Relaxed surfaces of Al7Te8Sb2 (C2)

Miller indices refer to the conventional cell with roughly a = 14.7 Å, b = 14.6 Å, c = 10.3 Å, beta = 89.7°. A slab's termination, or an adsorbate's site, needn't be the most stable one. Unless it was free, the lattice is the bulk crystal's, which may come from another functional.

A (021) slab (28 Al, 8 Sb and 32 Te atoms), relaxed in r2SCAN+rVV10 with the first 21 atoms held:
68
Lattice="14.5217 0 0 -7.3341 12.7063 0 0 0 26.8573" pbc="T T F"
Al 3.102 12.507 11.221
Al 0.595 9.652 11.945
Te 5.585 0.357 12.329
Te 12.097 1.536 12.412
Te 2.404 7.754 12.41
Al -3.175 10.817 12.417
Al 6.586 7.966 12.764
Sb 5.921 10.539 12.885
Te 8.19 3.165 13.132
Te -1.621 8.75 13.084
Te 1.676 11.677 13.311
Te 9.122 7.392 13.397
Al 3.536 9.792 13.725
Al 10.625 2.837 14.203
Te -2.404 5.053 14.322
Te 5.4 6.105 14.309
Te -4.836 11.364 14.45
Al 7.936 5.317 14.639
Te 0.037 1.545 15.476
Te 1.621 5.358 15.485
Al 9.231 8.961 15.522
Te -6.076 11.892 6.653
Te 1.043 3.361 7.59
Te 13.008 2.37 8.226
Te 4.973 0.779 8.264
Te 2.494 7.034 8.303
Al 0.598 0.798 8.507
Al -4.373 11.775 8.566
Te 8.924 1.142 9.478
Te -0.013 10.01 9.482
Al 1.742 4.968 9.637
Te 10.54 5.143 10.043
Al -0.613 12.44 9.985
Te 6.292 7.238 10.216
Al 3.786 8.319 10.161
Sb 4.856 10.788 10.213
Al 6.242 4.63 10.317
Al 8.573 3.574 10.529
Al 3.801 1.369 10.618
Sb -4.992 10.257 10.563
Al -2.039 3.557 10.651
Sb 1.4 0.266 10.987
Te 3.837 3.949 11.107
Te 0.055 4.757 11.555
Al -1.185 9.036 15.699
Al -0.569 4.047 15.927
Al 1.102 7.867 15.975
Sb 4.858 2.412 16.184
Te 3.259 9.299 16.344
Te -0.866 11.563 16.273
Al -3.293 12.557 16.259
Sb 9.759 1.858 16.475
Al 5.305 7.522 16.565
Al 11.033 5.569 16.7
Te 7.138 9.306 16.954
Sb 8.673 4.487 17.1
Te -3.282 8.204 17.108
Al 12.246 1.946 17.431
Al 3.292 4.269 17.354
Al 0.689 1.031 18.027
Te -1.646 4.478 18.281
Te -4.715 11.92 18.45
Te 4.742 6.018 18.558
Sb 6.324 1.971 18.686
Al 3.834 1.541 18.822
Al -0.693 11.886 19.088
Te 13.061 0.275 19.181
Te 1.809 3.147 19.296
